Relaxed point defects in Mg6SiO8 (Fm-3m)

Each is one defect in a periodic cell, named by the atoms that it adds and removes. Nearby atoms may have rearranged, and its site needn't be the most stable one. Unless it was free, the lattice is the bulk crystal's, which may come from another functional.

Si in place of one O atom (Mg36O47Si7, charge +5, atomic moments summing to 0.3 μB), loosely relaxed in r2SCAN:
90
Lattice="8.3066 -4.1533 4.1533 8.3066 4.1533 -4.1533 4.1533 8.3066 4.1533" pbc="T T T"
O 8.308 4.152 -2.388
O 10.347 6.223 -2.083
Mg 10.334 4.153 -2.005
O 4.095 1.761 0
O 8.278 1.757 -0.003
Mg 6.241 2.1 -0.001
Mg 10.385 2.09 -0.001
Mg 14.482 2.09 -0.012
O 12.427 2.413 -0.026
O 5.896 4.134 0.004
O 10.669 4.159 -0.005
O 14.177 4.153 -0.027
O 12.427 5.909 -0.027
Mg 10.359 6.233 0.008
Mg 14.485 6.204 -0.013
O 8.289 6.548 0.025
O 10.05 8.3 0.017
O 12.462 10.693 0
Si 12.426 4.163 0.217
O 16.581 8.33 1.738
O 4.089 0 1.759
O 8.278 -0.005 1.755
O 4.136 4.127 1.757
O 12.436 4.162 1.917
Mg 16.593 2.052 2.044
Mg 6.24 -0.004 2.101
Mg 10.391 -0.002 2.089
Mg 14.489 -0.009 2.089
Mg 8.283 2.045 2.052
Mg 4.124 2.074 2.075
O 6.213 2.074 2.075
O 10.365 2.08 2.079
Mg 12.438 2.084 2.083
O 14.513 2.074 2.072
Mg 6.206 4.144 2.071
Mg 10.332 4.164 2.1
Mg 14.517 4.152 2.072
O 6.194 6.234 2.081
Mg 8.277 6.229 2.077
O 10.366 6.23 2.077
O 14.519 6.226 2.071
Mg 16.591 6.222 2.067
Mg 12.436 6.252 2.106
Mg 10.395 8.305 2.051
Mg 14.538 8.305 2.061
O 10.368 10.385 2.073
Mg 12.438 10.382 2.076
O 14.5 10.389 2.069
Mg 16.579 10.384 2.073
O 16.601 4.142 2.234
O 12.444 -0.025 2.413
O 8.274 4.178 2.395
O 8.248 8.305 2.39
O 12.431 8.307 2.394
Si 16.605 4.142 3.934
O 8.309 -2.389 4.148
O 8.283 2.234 4.142
Si 8.272 3.934 4.141
O 6.515 4.156 4.145
Mg 10.337 -2.005 4.15
O 10.695 -0.01 4.155
Si 12.451 0.217 4.163
O 12.448 1.918 4.162
Mg 10.364 2.079 4.153
Mg 14.544 2.094 4.155
O 14.848 4.15 4.161
O 10.024 4.178 4.152
O 16.597 5.891 4.176
Mg 6.181 6.156 4.151
Mg 10.393 6.203 4.155
Mg 14.544 6.216 4.153
Mg 18.642 6.216 4.16
O 8.242 6.545 4.152
O 12.431 6.549 4.156
Si 8.443 8.306 4.152
O 10.158 8.305 4.153
Si 12.657 8.304 4.153
O 14.367 8.306 4.152
O 18.849 8.307 4.151
Si 20.561 8.308 4.15
Mg 10.391 -0.004 6.211
O 10.36 2.079 6.231
Mg 10.329 4.163 6.214
Mg 14.49 4.154 6.157
O 10.363 6.226 6.232
Mg 12.438 6.23 6.228
O 14.506 6.224 6.234
Mg 16.587 6.227 6.231
Mg 12.44 2.107 6.252
O 12.463 4.157 6.541

Si in place of one O atom (Mg36O47Si7, charge -1, atomic moments summing to 0.5 μB), loosely relaxed in r2SCAN:
90
Lattice="8.3066 -4.1533 4.1533 8.3066 4.1533 -4.1533 4.1533 8.3066 4.1533" pbc="T T T"
O 8.276 4.149 -2.278
O 10.359 6.275 -2.037
Mg 10.283 4.107 -1.869
Si 2.613 -0.007 0.006
O 8.279 1.813 0.012
Mg 10.385 2.041 0.033
Mg 6.218 2.089 -0.005
Mg 14.523 2.063 -0.004
O 12.456 2.325 0.033
O 4.196 2.459 0.002
O 6.006 4.183 -0.014
O 14.301 4.154 0.042
O 12.448 5.976 0.041
Mg 6.26 6.213 -0.023
Mg 14.512 6.214 -0.001
Mg 10.38 6.253 0.018
O 8.311 6.489 -0.03
O 10.159 8.319 -0.031
O 12.429 10.583 0.002
O 10.627 4.147 0.073
Si 12.472 4.149 0.052
O 8.349 8.302 1.692
O 8.279 0.007 1.817
O 4.158 4.181 1.815
O 16.61 8.271 1.826
O 12.46 4.155 1.852
Mg 10.391 0.03 2.04
Mg 4.102 2.037 2.037
O 6.206 6.188 2.03
Mg 6.213 -0.001 2.092
Mg 14.526 -0.005 2.059
O 6.208 2.067 2.074
Mg 8.291 2.062 2.077
O 10.377 2.073 2.077
Mg 12.469 2.087 2.084
O 14.539 2.079 2.07
Mg 16.613 2.077 2.062
Mg 6.227 4.133 2.051
Mg 2.107 4.174 2.091
Mg 10.358 4.152 2.091
Mg 14.547 4.151 2.066
O 10.361 6.23 2.084
Mg 12.444 6.227 2.089
O 14.53 6.227 2.078
Mg 16.622 6.22 2.064
Mg 8.255 6.267 2.114
Mg 10.371 8.309 2.062
Mg 14.539 8.272 2.11
Mg 8.251 10.327 2.131
O 10.366 10.377 2.081
Mg 12.439 10.368 2.089
O 14.489 10.272 2.186
O 12.46 0.031 2.317
O 8.295 4.11 2.329
O 16.628 4.162 2.306
O 12.432 8.292 2.338
O 4.19 0.007 2.467
O 8.277 -2.27 4.144
Mg 10.288 -1.87 4.102
Si 12.49 0.046 4.144
O 10.641 0.07 4.143
O 12.474 1.845 4.142
O 8.307 2.299 4.149
O 14.794 4.161 4.081
Si 16.643 4.161 4.105
O 8.344 5.838 4.143
O 16.614 5.987 4.12
Mg 14.544 6.264 4.121
O 12.432 6.487 4.144
Mg 10.393 2.085 4.154
O 6.473 4.078 4.157
Si 8.318 4.099 4.155
O 10.147 4.109 4.151
Mg 6.129 6.02 4.197
Mg 10.367 6.212 4.152
Mg 18.679 6.246 4.157
Si 4.248 8.307 4.151
O 10.618 8.305 4.153
Si 12.432 8.304 4.153
O 14.252 8.305 4.153
O 18.979 8.307 4.151
Mg 14.44 4.203 6.021
O 14.494 6.338 6.119
O 10.385 2.081 6.225
Mg 12.46 2.089 6.227
Mg 10.37 4.155 6.241
O 10.358 6.236 6.222
Mg 12.44 6.243 6.215
Mg 8.241 6.288 6.169
O 12.43 4.161 6.422

Si in place of one Mg atom (Mg35O48Si7, charge +1, atomic moments summing to 0.8 μB), loosely relaxed in r2SCAN:
90
Lattice="8.3066 -4.1533 4.1533 8.3066 4.1533 -4.1533 4.1533 8.3066 4.1533" pbc="T T T"
O 8.309 4.203 -2.323
Mg 4.156 2.078 -2.076
O 10.378 2.079 -2.076
Mg 6.219 4.133 -2.074
Mg 10.401 4.131 -2.073
Si 8.313 6.229 -2.078
O 10.319 6.227 -2.078
O 8.307 6.473 -0.052
O 1.809 0.007 0.007
O 14.808 0.008 0.007
O 8.308 1.813 -0.005
Mg 6.237 2.072 0.002
Mg 10.382 2.075 0
Mg 14.525 2.081 -0.02
O 4.152 2.33 0.004
O 12.467 2.331 0.002
Si 4.156 4.153 -0.002
O 5.971 4.153 -0.004
O 10.646 4.155 -0.003
Si 12.463 4.152 0
O 14.279 4.15 0
O 12.458 5.973 -0.004
Mg 6.218 6.224 0.018
Mg 10.4 6.225 0.018
Si 8.309 8.322 0.013
O 10.116 8.298 -0.009
Mg 10.386 10.383 -0.001
O 12.462 10.651 0.013
O 8.312 -0.005 1.814
O 4.151 4.147 1.82
O 12.466 4.149 1.821
O 8.309 8.29 1.805
O 16.616 8.308 1.823
O 6.239 -2.077 2.08
Mg 6.238 0 2.074
Mg 10.382 0.002 2.074
Mg 4.189 2.073 2.078
O 6.238 2.076 2.075
Mg 8.311 2.075 2.075
O 10.384 2.076 2.075
Mg 12.434 2.078 2.073
O 14.61 2.075 2.076
Mg 6.236 4.149 2.078
Mg 10.381 4.151 2.077
Mg 14.524 4.172 2.07
Mg 4.156 6.226 2.073
O 6.232 6.234 2.078
Mg 8.309 6.22 2.102
O 10.378 6.227 2.071
Mg 12.462 6.232 2.079
O 14.545 6.225 2.074
Mg 16.614 6.255 2.066
Mg 6.232 8.305 2.075
Mg 10.389 8.299 2.082
Mg 14.539 8.306 2.076
O 10.385 10.38 2.071
Mg 12.463 10.356 2.084
O 4.153 0.002 2.331
O 12.468 0.004 2.329
O 16.616 4.101 2.318
O 8.307 4.155 2.336
O 12.461 8.303 2.328
Mg 10.4 -2.074 4.135
O 12.467 1.822 4.147
Mg 10.381 2.077 4.149
O 14.808 4.143 4.143
O 16.617 5.96 4.137
Mg 14.536 6.234 4.146
O 12.463 6.48 4.15
Si 4.155 8.288 4.135
Si 12.462 8.301 4.149
O 8.311 -2.322 4.204
O 10.647 -0.003 4.155
Mg 6.237 2.076 4.151
O 8.311 2.338 4.156
O 6.49 4.152 4.153
Si 8.309 4.156 4.155
O 10.129 4.152 4.153
O 8.308 5.977 4.155
Mg 6.236 6.222 4.159
Mg 10.386 6.228 4.152
O 10.643 8.304 4.151
O 14.282 8.305 4.152
Mg 10.399 0.015 6.225
O 10.386 2.076 6.234
Mg 10.382 4.157 6.223
Mg 8.308 6.225 6.226
Mg 12.462 6.238 6.203
O 14.54 6.224 6.227
O 12.463 4.168 6.497

One interstitial Mg atom (Mg79O104Si13, charge +2), relaxed in r2SCAN:
196
Lattice="12.46 0 -4.1533 4.1533 -12.46 0 0 4.1533 -12.46" pbc="T T T"
O 12.461 -4.152 -14.793
Mg 10.392 -8.301 -14.528
Mg 14.536 -8.307 -14.537
O 10.379 -6.235 -14.542
Mg 12.46 -6.23 -14.537
O 14.542 -6.226 -14.532
Mg 10.385 -4.153 -14.534
Mg 14.529 -4.156 -14.546
Mg 8.312 -2.086 -14.528
O 10.377 -2.071 -14.541
Mg 12.457 -2.077 -14.537
Mg 10.394 0 -14.531
Mg 8.311 2.085 -14.528
O 10.378 2.071 -14.542
Mg 12.459 2.079 -14.535
O 12.46 -8.307 -14.282
O 8.307 -4.153 -14.282
O 12.462 0 -14.28
O 5.975 -8.305 -12.461
O 10.638 -8.306 -12.461
Si 12.459 -8.307 -12.461
O 14.28 -8.308 -12.461
O 4.153 -6.487 -12.463
O 12.459 -6.486 -12.461
Mg 6.23 -6.231 -12.458
Mg 10.383 -6.23 -12.46
Mg 14.528 -6.24 -12.465
O 8.305 -5.973 -12.461
O 6.483 -4.154 -12.462
Si 8.307 -4.155 -12.459
O 10.125 -4.154 -12.459
O 8.305 -2.332 -12.458
Mg 6.239 -2.085 -12.458
Mg 10.383 -2.077 -12.46
O 4.153 -1.794 -12.48
O 12.46 -1.822 -12.463
O 2.361 -0.002 -12.479
O 5.944 -0.002 -12.479
O 10.641 0 -12.462
Si 12.458 0.001 -12.462
O 4.152 1.79 -12.48
O 12.46 1.82 -12.46
Mg 2.067 2.085 -12.455
Mg 6.238 2.086 -12.455
Mg 10.382 2.076 -12.461
O 8.306 2.332 -12.46
Si 4.152 0 -12.412
O 4.153 -8.306 -10.642
O 12.459 -8.308 -10.64
O 8.303 -4.154 -10.64
O 4.152 -0.003 -10.631
O 12.459 0 -10.639
Mg 6.229 -8.307 -10.384
Mg 10.383 -8.307 -10.384
Mg 14.526 -8.313 -10.393
Mg 4.153 -6.236 -10.394
O 6.224 -6.226 -10.379
Mg 8.306 -6.234 -10.387
O 10.388 -6.225 -10.379
Mg 12.454 -6.239 -10.393
O 14.53 -6.237 -10.39
Mg 6.237 -4.156 -10.393
Mg 10.372 -4.154 -10.389
Mg 14.502 -4.154 -10.417
O 2.086 -2.077 -10.383
Mg 4.153 -2.077 -10.383
O 6.22 -2.077 -10.384
Mg 8.309 -2.077 -10.384
O 10.388 -2.082 -10.379
Mg 12.454 -2.068 -10.393
Mg 2.068 0.002 -10.375
Mg 6.237 0.002 -10.375
Mg 10.38 0 -10.387
O 2.082 2.072 -10.389
Mg 4.153 2.082 -10.373
O 6.224 2.072 -10.389
Mg 8.306 2.076 -10.384
O 10.387 2.081 -10.379
Mg 12.457 2.067 -10.391
O 8.307 -8.308 -10.126
O 4.154 -4.151 -10.136
O 12.479 -4.153 -10.098
O 8.305 -0.002 -10.127
Si 4.154 -4.154 -8.354
Mg 10.386 -10.381 -8.307
Mg 14.53 -10.395 -8.308
O 8.307 -10.127 -8.304
O 6.485 -8.309 -8.307
Si 8.307 -8.308 -8.309
O 10.126 -8.306 -8.306
O 14.822 -8.288 -8.307
O 8.306 -6.485 -8.308
Mg 14.502 -6.264 -8.308
Mg 6.238 -6.24 -8.313
Mg 10.373 -6.237 -8.31
O 4.153 -5.945 -8.287
O 12.478 -5.945 -8.306
O 2.362 -4.152 -8.288
O 5.946 -4.152 -8.288
O 10.63 -4.153 -8.305
Si 12.412 -4.153 -8.307
O 4.153 -2.361 -8.287
O 12.478 -2.361 -8.305
Mg 2.067 -2.069 -8.31
Mg 6.239 -2.068 -8.31
Mg 10.374 -2.069 -8.309
O 8.305 -1.823 -8.308
O 1.822 0.001 -8.305
O 6.485 0 -8.307
Si 8.307 0.001 -8.308
O 10.126 -0.003 -8.307
O 8.307 1.818 -8.307
Mg 2.076 2.077 -8.309
O 8.307 -8.306 -6.484
O 12.479 -4.154 -6.514
O 8.308 -0.001 -6.485
Mg 4.153 -6.265 -6.264
O 4.153 -4.154 -6.293
Mg 6.263 -4.154 -6.264
Mg 4.153 -2.043 -6.264
O 6.229 -10.383 -6.221
Mg 8.309 -10.374 -6.238
O 10.379 -10.389 -6.225
Mg 12.46 -10.384 -6.23
O 14.54 -10.378 -6.236
Mg 6.238 -8.31 -6.24
Mg 10.384 -8.309 -6.231
Mg 14.527 -8.313 -6.222
O 6.235 -6.236 -6.237
Mg 8.309 -6.24 -6.24
O 10.383 -6.221 -6.23
Mg 12.457 -6.241 -6.222
O 14.531 -6.237 -6.225
Mg 10.383 -4.153 -6.23
O 2.07 -2.071 -6.236
O 6.235 -2.07 -6.236
Mg 8.309 -2.067 -6.239
O 10.383 -2.086 -6.23
Mg 12.457 -2.067 -6.221
Mg 2.067 0.003 -6.24
Mg 6.239 0.006 -6.239
Mg 10.382 0.002 -6.23
O 12.457 -8.307 -5.976
O 12.459 -0.002 -5.977
O 4.154 -8.289 -5.945
O 8.287 -4.154 -5.947
O 4.151 -0.018 -5.946
O 8.304 -10.63 -4.154
Mg 6.229 -10.384 -4.154
Mg 10.389 -10.372 -4.153
Mg 14.533 -10.386 -4.154
O 4.155 -10.136 -4.154
O 12.459 -10.126 -4.153
Si 4.152 -8.356 -4.154
O 5.946 -8.288 -4.154
O 10.64 -8.304 -4.153
Si 12.459 -8.309 -4.152
O 14.281 -8.308 -4.154
O 12.461 -6.484 -4.153
O 4.153 -6.292 -4.154
Mg 6.263 -6.264 -4.155
Mg 10.392 -6.238 -4.151
Mg 14.527 -6.24 -4.151
O 8.288 -5.946 -4.156
O 2.014 -4.153 -4.154
Mg 4.153 -4.153 -4.154
O 6.29 -4.154 -4.154
Si 8.354 -4.154 -4.154
O 10.135 -4.154 -4.156
O 8.288 -2.362 -4.155
Mg 10.392 -2.069 -4.151
Mg 2.042 -2.043 -4.154
O 4.153 -2.016 -4.154
Mg 6.263 -2.043 -4.153
O 12.46 -1.822 -4.153
O 2.36 -0.019 -4.154
Si 4.153 0.048 -4.154
O 5.943 -0.02 -4.154
O 10.64 -0.001 -4.155
O 4.154 -8.289 -2.362
O 8.286 -4.154 -2.364
O 4.151 -0.019 -2.362
Mg 4.15 -10.393 -2.069
O 6.23 -10.384 -2.087
Mg 8.309 -10.374 -2.07
Mg 6.238 -8.31 -2.068
O 6.236 -6.236 -2.072
O 2.071 -2.072 -2.07
O 6.235 -2.071 -2.071
Mg 2.068 0.002 -2.067
Mg 4.153 -6.264 -2.044
Mg 2.043 -4.154 -2.043
O 4.152 -4.154 -2.016
Mg 6.263 -4.153 -2.044
Mg 4.153 -2.043 -2.043
Si -0.001 0.001 0.001

Mg in place of one Si atom (Mg79O104Si12, charge -2), relaxed in r2SCAN:
195
Lattice="12.46 0 -4.1533 4.1533 -12.46 0 0 4.1533 -12.46" pbc="T T T"
O 12.453 -4.144 -14.789
Mg 14.566 -8.306 -14.567
Mg 12.46 2.107 -14.566
O 10.384 -6.227 -14.537
Mg 12.469 -6.238 -14.546
O 14.518 -6.211 -14.519
Mg 10.384 -4.15 -14.535
Mg 14.545 -4.161 -14.545
O 10.382 -2.072 -14.534
Mg 12.46 -2.075 -14.533
Mg 10.392 0.01 -14.544
Mg 8.315 2.085 -14.545
O 10.365 2.059 -14.518
O 12.444 -8.307 -14.26
O 8.315 -4.145 -14.283
O 12.46 -0.014 -14.256
O 6.205 -8.307 -12.46
O 10.631 -8.307 -12.453
Si 12.455 -8.307 -12.459
O 12.45 -6.483 -12.453
O 4.153 -6.255 -12.461
Mg 6.2 -6.261 -12.461
Mg 10.382 -6.228 -12.46
Mg 14.544 -6.238 -12.47
O 8.321 -5.952 -12.46
Si 8.309 -4.152 -12.46
O 6.508 -4.141 -12.461
O 10.135 -4.145 -12.458
O 8.314 -2.325 -12.459
Mg 6.233 -2.081 -12.461
Mg 10.384 -2.073 -12.457
O 4.16 -1.83 -12.461
O 2.354 -0.016 -12.46
Si 4.155 -0.005 -12.46
O 5.982 -0.01 -12.461
O 10.637 -0.007 -12.45
Si 12.461 -0.001 -12.455
O 4.167 1.796 -12.46
Mg 2.046 2.106 -12.46
Mg 6.228 2.073 -12.46
Mg 10.391 2.086 -12.469
O 8.297 2.329 -12.453
O 14.256 -8.307 -12.446
O 12.461 -1.829 -12.45
O 12.46 1.8 -12.444
O 12.45 -8.308 -10.632
O 8.314 -4.147 -10.637
O 4.16 -0.009 -10.636
O 12.461 -0.007 -10.63
O 4.152 -8.307 -10.408
Mg 6.198 -8.307 -10.414
Mg 10.379 -8.307 -10.38
Mg 14.533 -8.307 -10.385
Mg 4.152 -6.26 -10.415
O 6.247 -6.213 -10.367
Mg 8.296 -6.24 -10.392
O 10.379 -6.23 -10.382
Mg 12.457 -6.231 -10.387
O 14.534 -6.229 -10.388
Mg 6.221 -4.164 -10.393
Mg 10.381 -4.153 -10.38
O 2.077 -2.076 -10.38
Mg 4.154 -2.078 -10.381
O 6.231 -2.081 -10.383
Mg 8.307 -2.08 -10.381
O 10.383 -2.078 -10.379
Mg 12.461 -2.079 -10.378
Mg 2.067 0.009 -10.391
Mg 6.227 -0.003 -10.384
Mg 10.381 0 -10.382
O 2.094 2.058 -10.365
Mg 4.143 2.084 -10.392
O 6.225 2.074 -10.382
Mg 8.304 2.076 -10.384
O 10.38 2.077 -10.384
O 8.319 -8.308 -10.105
O 12.459 -4.161 -10.135
O 4.153 -4.139 -10.106
O 8.299 -0.001 -10.135
Mg 14.545 -10.392 -8.298
O 8.314 -10.129 -8.298
O 6.508 -8.307 -8.292
Si 8.308 -8.306 -8.304
O 10.135 -8.306 -8.299
O 14.789 -8.299 -8.316
O 8.313 -6.483 -8.3
Mg 6.22 -6.239 -8.317
Mg 10.38 -6.227 -8.307
Mg 14.535 -6.23 -8.31
O 4.152 -5.952 -8.294
O 12.459 -5.982 -8.315
Si 4.154 -4.151 -8.305
O 10.637 -4.16 -8.313
Si 12.46 -4.155 -8.308
O 14.283 -4.162 -8.314
O 2.331 -4.145 -8.299
O 5.976 -4.146 -8.3
O 12.461 -2.355 -8.319
O 4.155 -2.325 -8.298
Mg 2.078 -2.076 -8.303
Mg 6.233 -2.079 -8.307
Mg 10.393 -2.067 -8.296
O 8.3 -1.823 -8.314
O 1.824 -0.007 -8.297
O 6.479 -0.001 -8.314
Si 8.305 0 -8.309
O 10.106 0.001 -8.321
O 8.299 1.823 -8.315
Mg 2.068 2.085 -8.315
Mg 6.23 2.077 -8.307
O 8.315 -8.305 -6.478
O 12.46 -4.168 -6.507
O 4.154 -4.146 -6.479
O 8.294 0.001 -6.508
O 6.233 -10.383 -6.23
Mg 8.31 -10.382 -6.229
O 10.388 -10.381 -6.231
Mg 12.471 -10.39 -6.221
O 14.519 -10.365 -6.249
Mg 6.232 -8.306 -6.231
Mg 10.387 -8.304 -6.229
Mg 14.546 -8.315 -6.222
Mg 4.153 -6.227 -6.235
O 6.23 -6.229 -6.235
Mg 8.307 -6.227 -6.233
O 10.382 -6.225 -6.23
Mg 12.46 -6.229 -6.232
O 14.537 -6.23 -6.233
Mg 2.077 -4.153 -6.23
Mg 6.233 -4.153 -6.233
Mg 10.393 -4.142 -6.22
O 2.079 -2.077 -6.225
Mg 4.156 -2.076 -6.226
O 6.234 -2.077 -6.231
Mg 8.317 -2.067 -6.221
O 10.367 -2.093 -6.246
Mg 12.461 -2.046 -6.198
Mg 2.08 0 -6.228
Mg 6.235 0.001 -6.233
Mg 10.415 0.001 -6.199
O 12.461 0 -6.205
Mg 0 2.077 -6.23
O 4.153 -8.3 -5.983
O 12.453 -8.297 -5.977
O 8.3 -4.159 -5.977
O 4.163 0.001 -5.982
O 8.316 -10.636 -4.16
Mg 10.385 -10.38 -4.153
Mg 14.567 -10.413 -4.154
O 4.153 -10.106 -4.169
O 12.446 -10.103 -4.153
Si 4.153 -8.305 -4.158
O 5.977 -8.3 -4.163
O 10.632 -8.297 -4.152
Si 12.459 -8.302 -4.153
O 14.26 -8.291 -4.153
O 4.152 -6.478 -4.163
O 12.453 -6.477 -4.152
Mg 6.229 -6.233 -4.156
Mg 10.381 -6.225 -4.153
O 8.299 -5.981 -4.154
O 6.478 -4.161 -4.155
Si 8.304 -4.155 -4.154
O 10.105 -4.166 -4.152
O 8.292 -2.354 -4.153
Mg 6.231 -2.079 -4.154
O 12.46 -2.052 -4.152
Mg 10.414 -2.045 -4.152
O 4.163 -1.823 -4.16
O 2.357 0 -4.167
Si 4.158 0.001 -4.154
O 5.983 0.001 -4.16
O 10.408 0.001 -4.153
Mg 6.222 -10.392 -4.145
Mg 2.069 -2.068 -4.143
O 4.153 -8.293 -2.357
O 4.169 0 -2.353
O 8.298 -4.161 -2.33
O 6.249 -10.366 -2.095
Mg 8.299 -10.392 -2.068
Mg 6.221 -8.317 -2.069
Mg 4.153 -6.232 -2.08
O 6.231 -6.235 -2.079
Mg 8.307 -6.23 -2.077
Mg 6.229 -4.156 -2.078
Mg 2.068 -4.145 -2.068
O 2.095 -2.095 -2.094
Mg 4.145 -2.069 -2.068
O 6.229 -2.08 -2.077
Mg 6.23 0 -2.077
Mg 4.154 -10.414 -2.047
Mg 2.047 0 -2.046
O 4.161 -4.163 -1.824
Mg 2.077 -6.23 0
Mg 0 0 0
